Relaxed structures from a DFT study of an O vacancy near the interface of amorphous HfO2 on amorphous In2O3

They can include metastable forms and reference structures, such as a clean host or a free molecule. Learned potentials proposed many of the starting structures, and made any amorphous part.

A reaction's end (HHf40In52O157, charge +1), relaxed in r2SCAN:
250
Lattice="11 0 0 0 11 0 0 0 26.2338" pbc="T T T"
O 10.984 9.636 0.124
Hf 7.621 8.046 0.238
O 5.861 9.282 0.154
O 9.559 7.24 0.31
O 1.487 1.007 0.438
Hf 5.582 5.421 0.42
In 9.476 0.001 0.564
O 7.531 0.64 0.57
O 2.245 3.781 0.553
O 10.601 4.565 0.595
O 3.824 6.29 0.642
In 1.498 5.789 0.741
In 0.427 2.734 1.109
In 5.636 0.026 1.41
H 2.725 3.694 1.401
In 3.847 8.233 1.351
O 3.531 10.288 1.381
O 6.615 6.981 1.644
O 8.615 9.299 1.697
O 9.72 1.731 1.799
In 10.733 8.412 1.934
O 1.754 7.66 2.034
In 7.795 2.902 2.068
O 5.71 4.428 2.155
In 2.086 0.251 2.507
O 6.1 1.719 2.557
In 4.29 2.857 2.707
O 1.125 5.119 2.8
O 1.239 2.087 3.058
O 8.246 4.717 3.07
O 0.254 10.249 3.081
O 4.315 7.495 3.366
In 7.562 9.139 3.442
O 5.713 10.107 3.388
In 10.141 5.37 3.53
In 6.479 5.922 3.494
O 10.11 7.492 3.734
In 2.433 6.524 3.817
In 10.233 1.438 3.874
O 8.213 2.076 4.066
O 3.548 4.496 4.16
In 1.609 3.653 4.541
O 2.709 10.642 4.506
In 6.402 0.914 4.619
O 10.482 3.473 4.568
O 7.264 7.512 4.554
O 4.459 1.983 4.683
In 4.296 9.078 4.825
O 8.041 10.489 4.926
In 0.85 9.665 5.085
O 2.29 8.111 5.287
O 6.44 5.008 5.449
In 8.312 3.63 5.507
O 9.316 5.489 5.636
O 1.342 5.604 5.551
O 10.726 0.523 5.665
In 9.056 7.505 5.729
In 4.795 3.744 5.826
In 3.253 0.894 6.168
O 5.143 10.703 6.206
O 6.754 2.383 6.252
O 1.847 2.556 6.314
O 10.425 8.931 6.484
O 4.663 7.931 6.616
In 9.034 10.573 6.705
In 10.832 4.954 6.997
In 2.675 6.759 7
In 6.058 6.363 7.161
O 7.631 7.918 7.208
O 4.218 5.224 7.266
O 9.684 3.133 7.363
In 0.374 1.619 7.494
O 4.224 2.369 7.477
O 1.905 10.909 7.59
In 6.025 1.387 7.896
In 5.743 9.345 7.901
O 1.615 5.043 8.134
O 7.432 10.777 8.102
O 10.114 6.496 8.25
O 10.169 0.141 8.405
In 3.012 3.647 8.58
O 7.325 5.16 8.594
O 1.728 7.717 8.574
In 0.406 9.295 8.593
O 4.718 10.976 9.018
In 8.307 7.175 9.097
O 5.951 7.643 9.109
O 1.531 2.189 9.333
In 8.718 3.498 9.305
In 2.673 0.365 9.604
O 6.651 2.4 9.618
In 0.72 6.087 9.698
O 9.588 8.878 9.691
O 10.472 4.372 9.931
In 8.639 10.821 9.999
O 4.083 4.191 10.217
In 6.071 4.505 10.184
O 1.368 9.996 10.443
O 9.344 1.825 10.616
In 5.584 0.826 10.879
O 6.671 10.005 10.855
In 0.359 2.896 11.072
O 7.934 7.315 11.183
O 3.574 7.431 11.25
In 5.682 8.008 11.169
O 3.603 1.144 11.342
O 7.867 4.289 11.295
O 0.464 7.161 11.44
O 1.675 4.737 11.521
O 5.747 5.907 11.746
In 9.697 8.283 11.815
In 2.004 8.607 11.862
In 3.664 5.424 11.97
O 9.039 10.3 12.055
In 8.289 2.605 12.417
O 6.746 1.204 12.504
O 0.954 1.604 12.733
In 7.677 5.874 12.751
O 10.234 3.692 12.859
In 0.233 5.518 12.94
In 3.029 2.244 13.04
O 4.441 3.707 13.127
O 5.826 8.671 13.2
In 7.19 10.257 13.209
In 10.493 0.009 13.321
O 0.209 9.06 13.291
O 9.507 6.802 13.409
O 3.114 9.078 13.558
O 9.265 1.582 14.011
O 7.195 3.505 14.164
O 1.591 3.948 14.227
O 3.972 6.096 14.169
O 3.636 1.016 14.599
Hf 0.113 2.672 14.603
O 6.712 6.032 14.588
O 0.775 6.45 14.742
Hf 4.517 8.106 14.721
O 8.73 9.3 14.667
Hf 5.39 4.332 14.802
In 2.23 10.435 14.828
O 6.877 0.362 15.137
O 0.493 0.561 15.139
Hf 10.426 8.035 15.12
Hf 2.421 5.52 15.524
Hf 7.919 2.215 15.598
O 9.669 3.656 15.643
O 1.18 8.842 15.729
O 3.575 3.866 15.943
O 6.169 8.439 15.855
O 3.847 9.762 16.085
Hf 4.907 0.629 16.187
O 5.88 2.614 16.249
O 9.213 6.55 16.278
O 3.329 7.194 16.342
Hf 7.13 6.84 16.45
Hf 8.055 10.076 16.468
O 9.112 0.837 16.587
O 0.862 2.459 16.614
O 5.676 5.365 16.712
O 10.023 9.39 16.901
Hf 9.374 4.746 17.281
Hf 0.058 0.764 17.391
O 1.715 5.071 17.373
Hf 2.246 8.521 17.389
O 8.016 3.241 17.46
O 6.232 10.72 17.466
O 3.626 1.172 17.616
Hf 2.548 3.131 17.64
O 7.819 8.374 17.775
O 1.494 10.416 17.878
Hf 6.213 3.982 17.993
O 0.627 7.491 18.133
O 7.619 5.616 18.254
O 4.379 3.418 18.57
O 10.578 4.443 18.789
Hf 9.867 8.61 18.791
O 8.448 10.384 18.832
O 1.467 1.669 18.959
O 10.051 1.541 19.055
Hf 6.543 9.679 19.114
O 3.146 9.047 19.215
Hf 2.891 0.152 19.347
Hf 1.182 5.817 19.353
O 5.803 7.847 19.401
O 2.102 3.887 19.637
O 3.114 6.28 19.58
O 9.027 7.169 19.908
O 4.95 10.77 19.862
Hf 0.206 2.916 20.125
O 6.111 4.443 20.092
Hf 7.104 6.384 20.207
O 10.454 9.87 20.253
Hf 8.921 0.574 20.443
Hf 4.078 3.656 20.535
Hf 3.985 7.673 20.533
O 7.196 1.774 20.614
O 0.483 7.389 20.65
O 3.598 1.685 20.831
O 7.153 10.217 21.081
O 0.241 4.885 21.189
O 1.879 10.723 21.204
O 8.381 5.108 21.304
O 9.55 2.47 21.37
Hf 5.603 0.741 21.526
O 5.428 6.612 21.506
Hf 0.789 9.066 21.707
Hf 7.403 3.466 21.846
Hf 9.86 6.501 21.812
O 1.035 2.435 22.005
O 3.159 4.691 21.966
O 7.753 7.555 22.006
O 2.745 8.056 22.089
O 5.346 2.801 22.151
O 9.294 0.098 22.414
O 9.949 8.482 22.618
Hf 2.517 1.064 22.72
O 4.266 10.79 22.66
Hf 8.02 9.506 22.894
Hf 1.282 4.422 23.002
O 6.383 4.753 23.211
O 0.593 6.442 23.2
Hf 10.189 1.779 23.288
Hf 6.414 6.77 23.368
O 6.722 0.318 23.571
O 8.205 2.813 23.565
O 6.134 8.808 23.629
Hf 4.355 4.415 23.657
O 0.819 0.564 23.827
O 2.949 2.81 23.807
O 1.052 8.995 23.823
O 9.168 6.221 23.911
O 4.493 6.486 23.982
Hf 2.542 7.285 24.034
O 10.778 3.605 24.095
O 2.466 5.239 24.428
Hf 4.981 10.24 24.556
O 3.178 0.413 24.672
Hf 10.39 7.78 24.682
O 8.598 9.019 24.835
O 9.332 1.17 25.059
Hf 7.313 1.708 25.099
O 3.331 8.918 25.145
In 9.225 4.605 25.246
Hf 1.633 10.299 25.307
O 6.862 6.466 25.402
O 4.89 3.873 25.54
O 1.151 7.258 25.616
O 5.339 1.043 25.681
In 3.477 2.177 25.875
O 7.675 3.518 26.219

A reaction's end (HHf40In52O157, charge +1), relaxed in r2SCAN:
250
Lattice="11 0 0 0 11 0 0 0 26.2338" pbc="T T T"
O 10.905 9.527 -0.001
O 5.951 9.373 0.13
O 9.603 7.071 0.209
Hf 7.773 8.082 0.185
O 0.243 4.588 0.291
Hf 5.656 5.449 0.355
O 1.197 0.794 0.639
In 1.843 5.91 0.585
In 9.983 0.319 0.665
O 3.96 6.424 0.654
O 7.921 0.916 0.786
H 3.66 10.507 0.769
O 2.96 3.249 1.158
O 3.09 9.837 1.178
In 6.132 0.112 1.372
In 0.851 2.989 1.49
O 6.542 7.115 1.642
In 4.592 8.226 1.656
O 8.64 9.267 1.658
O 9.964 2.096 1.899
In 10.681 8.312 1.916
In 7.874 2.966 2.038
O 5.75 4.495 2.119
O 1.575 7.409 2.116
O 5.92 1.821 2.507
In 1.936 0.091 2.575
In 4.252 3.121 2.814
O 1.079 4.801 2.861
O 8.344 4.848 2.901
O 5.621 9.837 2.996
O 0.093 10.178 3.065
O 1.399 1.957 3.326
In 7.607 9.101 3.433
In 6.566 5.901 3.518
O 4.306 7.35 3.546
In 10.19 5.356 3.698
In 2.349 6.431 3.835
O 10.046 7.498 3.806
In 10.176 1.462 3.926
O 8.107 2.123 4.012
O 3.5 4.508 4.256
O 2.637 10.506 4.5
In 6.292 0.954 4.605
O 7.198 7.529 4.597
O 4.346 1.974 4.66
O 10.411 3.408 4.731
In 1.564 3.596 4.714
In 4.198 8.968 4.938
O 7.889 10.537 4.881
In 0.726 9.546 5.082
O 2.205 8.019 5.327
O 6.429 4.945 5.449
In 8.274 3.555 5.614
O 1.187 5.565 5.558
O 10.649 0.466 5.673
O 9.226 5.444 5.705
In 8.98 7.46 5.801
In 4.786 3.689 5.892
O 5.072 10.628 6.107
In 3.174 0.821 6.165
O 6.681 2.324 6.27
O 1.815 2.518 6.463
O 10.324 8.907 6.532
O 4.575 7.873 6.73
In 8.934 10.552 6.685
In 2.605 6.711 7.049
In 10.736 4.903 7.097
In 6 6.306 7.196
O 7.537 7.888 7.247
O 4.167 5.163 7.289
O 9.591 3.065 7.415
In 0.301 1.552 7.544
O 4.184 2.291 7.489
O 1.84 10.854 7.615
In 5.977 1.338 7.94
In 5.698 9.284 7.948
O 1.572 5.024 8.146
O 7.362 10.729 8.106
O 10.054 6.501 8.282
O 10.08 0.094 8.415
In 2.945 3.579 8.577
O 7.272 5.112 8.605
O 1.675 7.696 8.624
In 0.334 9.261 8.613
O 4.668 10.91 9.026
In 8.238 7.145 9.139
O 5.921 7.582 9.172
In 8.657 3.45 9.343
O 1.481 2.139 9.372
In 2.623 0.311 9.617
O 6.602 2.356 9.655
In 0.685 6.075 9.727
O 9.527 8.845 9.726
O 10.441 4.34 9.879
In 8.591 10.789 10.013
O 4.025 4.146 10.219
In 6.014 4.473 10.197
O 1.292 9.982 10.482
O 9.317 1.791 10.649
In 5.545 0.783 10.9
O 6.647 9.98 10.878
In 0.325 2.896 11.069
O 7.896 7.291 11.231
In 5.656 7.972 11.214
O 7.833 4.259 11.292
O 3.546 7.415 11.284
O 3.567 1.083 11.359
O 1.63 4.734 11.512
O 0.431 7.152 11.47
O 5.714 5.862 11.775
In 9.662 8.271 11.834
In 1.974 8.596 11.877
In 3.623 5.402 11.959
O 9.009 10.292 12.082
In 8.251 2.575 12.418
O 6.695 1.191 12.533
O 0.947 1.619 12.738
O 10.206 3.691 12.849
In 7.673 5.825 12.761
In 3.027 2.224 13.023
In 0.212 5.514 12.957
O 4.414 3.702 13.131
O 5.802 8.675 13.224
In 7.171 10.25 13.224
In 10.507 0.037 13.268
O 0.175 9.069 13.303
O 9.492 6.791 13.432
O 3.092 9.081 13.573
O 9.252 1.583 14.013
O 7.189 3.545 14.149
O 1.563 3.975 14.229
O 3.967 6.096 14.178
O 3.634 1.025 14.606
Hf 0.099 2.683 14.593
O 6.705 6.066 14.582
O 0.777 6.474 14.738
Hf 4.503 8.109 14.728
O 8.68 9.263 14.698
Hf 5.371 4.361 14.788
In 2.217 10.454 14.829
O 6.871 0.381 15.146
O 0.475 0.572 15.128
Hf 10.422 8.049 15.105
Hf 2.41 5.534 15.518
Hf 7.916 2.25 15.589
O 9.667 3.688 15.626
O 1.174 8.852 15.722
O 3.565 3.876 15.926
O 6.13 8.456 15.889
O 3.832 9.782 16.103
Hf 4.913 0.648 16.178
O 5.881 2.639 16.236
O 9.242 6.584 16.282
Hf 7.143 6.873 16.422
O 3.326 7.199 16.35
Hf 8.06 10.109 16.463
O 9.098 0.876 16.589
O 0.852 2.474 16.606
O 5.679 5.405 16.695
O 10.047 9.469 16.896
Hf 9.399 4.778 17.272
Hf 0.043 0.775 17.376
O 8.029 3.28 17.444
O 1.716 5.085 17.371
Hf 2.263 8.556 17.362
O 6.245 10.753 17.479
O 3.636 1.214 17.607
Hf 2.551 3.137 17.615
O 7.841 8.414 17.77
O 1.522 10.455 17.837
Hf 6.228 4.027 17.968
O 0.656 7.514 18.135
O 7.649 5.658 18.214
O 4.38 3.489 18.524
O 10.591 4.488 18.807
Hf 9.902 8.645 18.759
O 8.473 10.408 18.856
O 10.046 1.593 19.034
O 1.454 1.68 18.952
Hf 6.573 9.709 19.112
O 3.108 9.026 19.23
Hf 2.87 0.179 19.312
Hf 1.209 5.837 19.347
O 5.831 7.877 19.382
O 2.092 3.897 19.622
O 3.203 6.168 19.617
O 4.911 10.774 19.801
O 9.102 7.184 19.874
O 6.129 4.528 20.028
Hf 0.219 2.951 20.119
Hf 7.163 6.427 20.164
O 10.554 9.907 20.185
Hf 8.918 0.647 20.427
O 7.202 1.864 20.55
Hf 4.055 3.831 20.464
Hf 4.037 7.65 20.49
O 3.645 1.79 20.712
O 0.565 7.387 20.663
O 7.119 10.341 21.084
O 0.288 4.914 21.212
O 1.981 10.787 21.23
Hf 5.515 0.919 21.316
O 9.58 2.518 21.345
O 8.422 5.154 21.267
O 5.495 6.62 21.499
Hf 0.855 9.111 21.637
Hf 7.445 3.526 21.824
Hf 9.911 6.533 21.8
O 7.81 7.626 21.939
O 1.079 2.462 22.018
O 3.149 4.79 21.997
O 2.824 8.093 22.026
O 5.341 2.965 22.051
O 9.371 0.129 22.356
O 10.029 8.528 22.578
O 4.409 0.123 22.754
Hf 2.513 1.109 22.779
Hf 8.053 9.583 22.866
Hf 1.316 4.479 23.049
O 6.496 4.792 23.209
Hf 10.259 1.812 23.27
O 0.662 6.479 23.253
Hf 6.545 6.816 23.343
O 8.183 2.691 23.469
O 6.136 8.83 23.533
Hf 4.464 4.476 23.564
O 1.132 9.079 23.72
O 6.975 0.199 23.834
O 3.035 2.862 23.778
O 9.216 6.282 23.849
O 0.905 0.614 23.893
O 10.717 3.685 23.985
O 4.597 6.491 23.954
Hf 2.674 7.345 23.957
O 2.533 5.274 24.536
Hf 5.121 10.297 24.519
Hf 10.498 7.863 24.61
O 8.607 8.926 24.755
O 3.507 8.987 24.847
O 3.229 0.439 24.914
O 9.482 1.199 25.052
Hf 7.532 1.753 25.124
O 5.032 3.921 25.45
In 9.482 4.826 25.398
O 6.912 6.527 25.401
Hf 1.724 10.131 25.367
O 1.357 7.533 25.577
In 3.687 2.284 25.745
O 5.525 1.106 25.767
O 7.882 3.655 26.18

A reaction's end (HHf40In52O157, charge +1), relaxed in r2SCAN:
250
Lattice="11 0 0 0 11 0 0 0 26.2338" pbc="T T T"
O 10.966 9.619 0.103
Hf 7.709 8.134 0.196
O 5.875 9.447 0.245
Hf 5.642 5.399 0.323
O 9.566 7.201 0.285
O 0.059 4.561 0.392
O 1.545 1.032 0.506
In 9.636 0.144 0.603
In 1.845 5.719 0.577
O 3.945 6.384 0.553
O 7.652 0.91 0.736
O 2.836 3.58 1.092
O 2.946 9.753 1.116
In 5.713 0.283 1.399
In 0.788 2.908 1.444
In 4.358 8.236 1.422
O 6.548 7.203 1.67
O 8.66 9.375 1.656
O 9.947 1.873 1.816
H 3.824 1.171 1.866
In 10.757 8.329 1.911
In 7.915 2.861 2.03
O 5.636 4.598 2.133
O 1.569 7.27 2.087
In 2.154 0.131 2.491
O 6.024 2 2.572
In 4.201 3.111 2.729
O 1.046 4.749 2.877
O 8.291 4.714 3.016
O 0.257 10.177 3.078
O 5.654 10.156 3.229
O 1.391 1.934 3.296
In 7.516 9.146 3.348
O 4.284 7.489 3.412
In 6.548 5.934 3.467
In 10.184 5.335 3.624
O 10.017 7.456 3.724
In 2.383 6.433 3.809
In 10.276 1.37 3.878
O 8.222 1.976 4.006
O 3.501 4.52 4.208
O 7.181 7.565 4.539
O 2.714 10.546 4.513
In 6.337 0.926 4.558
O 4.356 2.002 4.639
O 10.414 3.37 4.679
In 1.561 3.596 4.678
In 4.26 9.025 4.874
O 7.936 10.438 4.915
In 0.829 9.596 5.082
O 2.259 8.029 5.299
O 6.446 4.985 5.415
In 8.327 3.549 5.485
O 1.238 5.574 5.557
O 10.71 0.458 5.679
O 9.267 5.461 5.671
In 8.988 7.49 5.681
In 4.818 3.711 5.826
In 3.223 0.864 6.146
O 6.721 2.351 6.195
O 5.12 10.681 6.151
O 1.84 2.541 6.443
O 10.386 8.877 6.475
O 4.639 7.905 6.657
In 8.996 10.524 6.667
In 2.636 6.715 7.01
In 10.758 4.934 7.074
O 4.198 5.19 7.239
In 6.042 6.324 7.154
O 7.606 7.877 7.205
O 9.636 3.08 7.388
In 0.332 1.564 7.527
O 4.234 2.333 7.456
O 1.889 10.868 7.578
In 6.022 1.347 7.865
In 5.738 9.308 7.907
O 1.6 5.023 8.132
O 7.412 10.742 8.076
O 10.108 6.494 8.315
O 10.13 0.079 8.393
In 2.975 3.586 8.548
O 7.298 5.127 8.586
O 1.72 7.688 8.593
In 0.363 9.234 8.595
O 4.707 10.936 8.99
In 8.277 7.147 9.11
O 5.952 7.607 9.124
In 8.689 3.455 9.318
O 1.516 2.136 9.351
In 2.659 0.308 9.587
O 6.635 2.364 9.592
In 0.735 6.051 9.734
O 9.557 8.849 9.71
O 10.476 4.318 9.878
In 8.626 10.788 10
O 4.051 4.163 10.189
In 6.041 4.476 10.173
O 1.343 9.963 10.439
O 9.331 1.788 10.622
O 6.676 9.98 10.829
In 5.585 0.788 10.852
In 0.349 2.878 11.071
O 7.919 7.285 11.202
In 5.682 7.978 11.181
O 3.606 1.087 11.321
O 7.849 4.255 11.275
O 3.567 7.416 11.264
O 1.655 4.736 11.507
O 0.453 7.149 11.458
O 5.734 5.869 11.747
In 9.68 8.264 11.83
In 1.993 8.594 11.874
In 3.649 5.403 11.96
O 9.027 10.286 12.069
In 8.275 2.58 12.414
O 6.723 1.187 12.493
O 0.969 1.608 12.737
O 10.224 3.684 12.839
In 7.676 5.831 12.755
In 3.055 2.2 13.005
In 0.228 5.51 12.963
O 4.42 3.7 13.125
O 5.822 8.677 13.195
In 7.187 10.256 13.225
In 10.489 0.006 13.326
O 0.202 9.058 13.296
O 9.498 6.787 13.421
O 3.112 9.081 13.563
O 9.266 1.585 14.011
O 7.193 3.522 14.144
O 1.56 3.993 14.233
O 3.978 6.095 14.172
O 3.653 1.017 14.594
Hf 0.117 2.68 14.599
O 6.712 6.045 14.586
O 0.784 6.482 14.743
Hf 4.519 8.109 14.723
O 8.734 9.306 14.683
Hf 5.38 4.348 14.801
In 2.237 10.447 14.832
O 6.888 0.38 15.138
O 0.498 0.571 15.136
Hf 10.436 8.049 15.129
Hf 2.419 5.537 15.529
Hf 7.927 2.242 15.597
O 9.673 3.675 15.631
O 1.186 8.859 15.735
O 3.573 3.881 15.934
O 6.167 8.451 15.854
O 3.854 9.777 16.092
Hf 4.922 0.644 16.188
O 5.89 2.636 16.244
O 9.234 6.569 16.279
O 3.336 7.21 16.341
Hf 7.145 6.861 16.444
Hf 8.074 10.102 16.477
O 9.12 0.869 16.59
O 0.869 2.476 16.607
O 5.689 5.387 16.709
O 10.047 9.435 16.915
Hf 9.396 4.766 17.281
Hf 0.067 0.781 17.395
O 1.721 5.09 17.379
Hf 2.266 8.548 17.389
O 8.03 3.267 17.456
O 6.25 10.741 17.469
O 3.644 1.205 17.61
Hf 2.554 3.151 17.64
O 7.84 8.4 17.768
O 1.517 10.443 17.873
Hf 6.23 4.012 17.996
O 7.645 5.642 18.247
O 0.653 7.519 18.153
O 4.385 3.471 18.558
O 10.592 4.477 18.804
Hf 9.9 8.645 18.806
O 8.467 10.405 18.843
O 1.48 1.696 18.953
O 10.067 1.567 19.054
Hf 6.565 9.7 19.119
O 3.167 9.059 19.211
Hf 2.907 0.181 19.34
Hf 1.196 5.845 19.374
O 5.836 7.863 19.386
O 2.11 3.912 19.645
O 3.15 6.26 19.597
O 4.956 10.787 19.843
O 9.069 7.197 19.913
Hf 0.222 2.944 20.136
O 6.131 4.486 20.083
Hf 7.152 6.416 20.201
O 10.49 9.899 20.263
Hf 8.929 0.612 20.445
Hf 4.067 3.717 20.519
Hf 4.022 7.681 20.511
O 7.201 1.814 20.593
O 0.521 7.414 20.68
O 3.646 1.731 20.779
O 7.144 10.259 21.092
O 0.272 4.918 21.211
O 1.923 10.754 21.198
O 8.415 5.151 21.315
O 9.567 2.498 21.362
Hf 5.577 0.811 21.471
O 5.484 6.655 21.509
Hf 0.847 9.101 21.73
Hf 7.436 3.499 21.829
Hf 9.903 6.536 21.846
O 1.077 2.475 21.994
O 3.175 4.739 22.008
O 7.808 7.604 22.01
O 5.349 2.871 22.143
O 2.796 8.073 22.058
O 9.304 0.128 22.398
O 10.019 8.528 22.653
O 4.3 10.887 22.676
Hf 2.46 1.044 22.777
Hf 8.05 9.553 22.901
Hf 1.312 4.438 23.033
O 6.451 4.773 23.225
O 0.664 6.468 23.242
Hf 10.213 1.788 23.301
Hf 6.474 6.792 23.363
O 8.172 2.777 23.524
O 6.783 0.327 23.642
Hf 4.432 4.386 23.628
O 6.197 8.818 23.677
O 0.804 0.619 23.825
O 2.96 2.818 23.809
O 1.17 9.054 23.83
O 9.238 6.295 23.928
O 10.733 3.658 24.011
O 4.552 6.426 23.961
Hf 2.63 7.301 24.004
Hf 5.036 10.3 24.521
O 2.486 5.217 24.558
O 3.166 0.374 24.734
Hf 10.498 7.874 24.687
O 8.649 9.071 24.837
O 3.552 8.883 24.934
O 9.315 1.177 25.055
Hf 7.361 1.793 25.093
In 9.422 4.743 25.347
O 6.902 6.549 25.421
O 4.976 3.837 25.506
O 1.304 7.422 25.639
Hf 1.851 10.084 25.56
O 5.355 1.127 25.69
In 3.386 2.187 25.832
O 7.8 3.667 26.212

A reaction's end (HHf40In52O157, charge +1), relaxed in r2SCAN:
250
Lattice="11 0 0 0 11 0 0 0 26.2338" pbc="T T T"
O 10.95 9.55 0.056
O 9.585 7.161 0.232
Hf 7.743 8.131 0.193
O 5.901 9.416 0.218
O 1.053 1.058 0.292
Hf 5.702 5.397 0.348
O 0.066 4.644 0.366
In 1.899 5.743 0.496
O 4.004 6.387 0.544
In 9.737 0.196 0.613
O 7.698 0.891 0.728
O 2.749 3.577 1.027
O 2.97 9.755 1.158
In 5.783 0.223 1.378
In 0.707 3.011 1.487
In 4.421 8.219 1.479
O 6.567 7.166 1.652
O 8.699 9.352 1.652
O 9.886 1.948 1.856
In 10.789 8.316 1.911
In 7.855 2.882 2.05
O 5.631 4.54 2.14
O 1.598 7.23 2.054
O 5.963 1.924 2.548
In 2.323 0.16 2.632
In 4.136 3.038 2.704
O 0.99 4.731 2.919
O 8.263 4.749 2.995
O 0.348 10.165 3.021
O 5.649 10.073 3.204
O 1.335 1.92 3.256
O 4.326 7.4 3.443
In 7.559 9.13 3.356
In 6.483 5.926 3.492
In 10.139 5.343 3.663
In 2.374 6.376 3.793
O 10.063 7.485 3.76
In 10.223 1.379 3.895
O 8.155 2 4.019
O 3.474 4.464 4.196
O 7.202 7.547 4.536
In 6.309 0.894 4.578
O 2.71 10.493 4.614
O 4.339 1.943 4.664
O 10.379 3.356 4.721
In 1.531 3.561 4.696
In 4.263 8.962 4.901
O 7.947 10.45 4.904
In 0.788 9.529 5.037
O 2.249 7.974 5.264
O 6.417 4.965 5.434
In 8.29 3.538 5.529
O 1.22 5.538 5.572
O 10.706 0.432 5.666
O 9.236 5.452 5.686
In 8.975 7.481 5.721
In 4.791 3.673 5.827
In 3.228 0.818 6.216
O 6.697 2.327 6.225
O 5.13 10.627 6.17
O 1.835 2.506 6.45
O 10.375 8.87 6.489
O 4.609 7.865 6.691
In 8.99 10.524 6.675
In 2.609 6.687 7.005
In 10.741 4.912 7.08
O 4.17 5.152 7.243
In 6.014 6.292 7.184
O 7.569 7.867 7.218
O 9.618 3.066 7.412
In 0.325 1.552 7.537
O 4.222 2.307 7.49
O 1.875 10.859 7.641
In 6.019 1.337 7.904
In 5.731 9.29 7.922
O 1.578 5.008 8.148
O 7.409 10.73 8.094
O 10.081 6.483 8.302
O 10.119 0.081 8.401
In 2.971 3.586 8.563
O 7.283 5.115 8.602
O 1.702 7.68 8.587
In 0.374 9.251 8.602
O 4.699 10.924 9.018
In 8.263 7.145 9.119
O 5.941 7.595 9.147
In 8.681 3.452 9.336
O 1.505 2.143 9.369
In 2.651 0.319 9.63
O 6.63 2.356 9.627
In 0.711 6.062 9.728
O 9.558 8.844 9.711
O 10.454 4.337 9.905
In 8.621 10.784 10.006
O 4.045 4.168 10.203
In 6.035 4.467 10.199
O 1.329 9.967 10.469
O 9.332 1.786 10.637
In 5.576 0.78 10.881
O 6.675 9.977 10.854
In 0.346 2.89 11.075
O 7.918 7.285 11.211
In 5.68 7.978 11.199
O 7.846 4.255 11.291
O 3.565 7.422 11.277
O 3.6 1.098 11.355
O 1.653 4.735 11.517
O 0.451 7.15 11.462
O 5.734 5.871 11.765
In 9.681 8.267 11.828
In 1.99 8.593 11.887
In 3.644 5.41 11.964
O 9.028 10.287 12.075
In 8.272 2.577 12.42
O 6.72 1.186 12.518
O 0.964 1.614 12.739
In 7.682 5.831 12.763
O 10.222 3.689 12.851
In 3.043 2.23 13.027
In 0.226 5.514 12.961
O 4.428 3.71 13.131
O 5.821 8.679 13.211
In 7.191 10.253 13.234
In 10.503 0.023 13.301
O 0.195 9.064 13.3
O 9.501 6.793 13.426
O 3.111 9.092 13.571
O 9.264 1.586 14.015
O 7.197 3.539 14.148
O 1.572 3.984 14.233
O 3.98 6.104 14.178
O 3.642 1.038 14.612
Hf 0.114 2.684 14.601
O 6.717 6.062 14.591
O 0.786 6.484 14.739
Hf 4.517 8.118 14.73
O 8.715 9.297 14.696
Hf 5.383 4.364 14.801
In 2.234 10.46 14.833
O 0.491 0.577 15.133
Hf 10.435 8.056 15.121
O 6.882 0.389 15.151
Hf 2.421 5.545 15.527
Hf 7.926 2.253 15.597
O 9.676 3.686 15.633
O 1.185 8.866 15.729
O 3.576 3.889 15.936
O 6.154 8.463 15.875
O 3.848 9.79 16.099
Hf 4.92 0.657 16.192
O 5.89 2.649 16.246
O 9.242 6.582 16.282
O 3.332 7.216 16.346
Hf 7.147 6.877 16.442
Hf 8.072 10.119 16.48
O 9.116 0.885 16.592
O 0.872 2.479 16.607
O 5.689 5.403 16.709
O 10.057 9.47 16.908
Hf 9.401 4.779 17.278
Hf 0.065 0.784 17.388
O 1.718 5.094 17.374
Hf 2.267 8.567 17.379
O 8.033 3.281 17.455
O 6.241 10.758 17.486
O 3.658 1.214 17.632
Hf 2.556 3.159 17.636
O 7.856 8.416 17.766
O 1.527 10.464 17.864
Hf 6.231 4.025 17.989
O 0.654 7.53 18.142
O 7.65 5.654 18.237
O 4.385 3.493 18.552
O 10.594 4.493 18.806
Hf 9.904 8.658 18.784
O 8.466 10.424 18.836
O 10.07 1.585 19.046
O 1.481 1.708 18.957
Hf 6.566 9.714 19.122
O 3.142 9.072 19.216
O 5.84 7.87 19.346
Hf 2.907 0.198 19.351
Hf 1.203 5.859 19.362
O 2.109 3.923 19.642
O 3.161 6.262 19.581
O 9.083 7.208 19.896
O 4.944 10.754 19.897
Hf 0.226 2.961 20.125
O 6.141 4.496 20.077
Hf 7.163 6.433 20.181
O 10.507 9.913 20.232
Hf 8.921 0.637 20.425
Hf 4.068 3.725 20.511
Hf 4.041 7.69 20.475
O 7.183 1.823 20.58
O 0.536 7.418 20.67
O 3.665 1.746 20.769
O 7.158 10.28 21.083
O 0.278 4.938 21.213
O 1.916 10.802 21.225
O 9.543 2.546 21.331
O 8.419 5.177 21.299
Hf 5.58 0.824 21.497
O 5.507 6.678 21.487
Hf 0.857 9.121 21.69
Hf 7.436 3.522 21.8
Hf 9.906 6.559 21.826
O 1.065 2.501 22.001
O 3.174 4.75 22.006
O 7.822 7.64 21.982
O 2.817 8.095 22.018
O 5.355 2.897 22.139
O 9.328 0.158 22.37
O 10.039 8.559 22.633
O 4.266 10.97 22.744
Hf 2.431 1.066 22.834
Hf 8.062 9.584 22.881
Hf 1.302 4.461 23.028
O 6.471 4.797 23.202
O 0.675 6.498 23.25
Hf 10.171 1.861 23.27
Hf 6.508 6.815 23.347
O 8.163 2.783 23.5
O 6.788 0.344 23.601
Hf 4.461 4.408 23.602
O 6.197 8.843 23.639
O 3.005 2.815 23.817
O 1.201 9.11 23.776
O 0.771 0.747 23.897
O 9.231 6.332 23.885
O 4.573 6.445 23.913
Hf 2.667 7.305 23.931
O 10.712 3.714 24.008
O 2.501 5.244 24.539
Hf 5.053 10.303 24.519
Hf 10.51 7.911 24.654
O 8.645 9.059 24.811
O 3.11 0.361 24.879
O 3.601 8.859 24.895
O 9.326 1.19 25.038
Hf 7.396 1.806 25.097
In 9.405 4.838 25.371
O 6.928 6.553 25.403
O 5.011 3.863 25.484
H 0.874 1.215 25.562
O 1.389 7.529 25.605
Hf 1.9 9.9 25.605
O 5.416 1.109 25.667
In 3.538 2.237 25.835
O 7.788 3.688 26.203
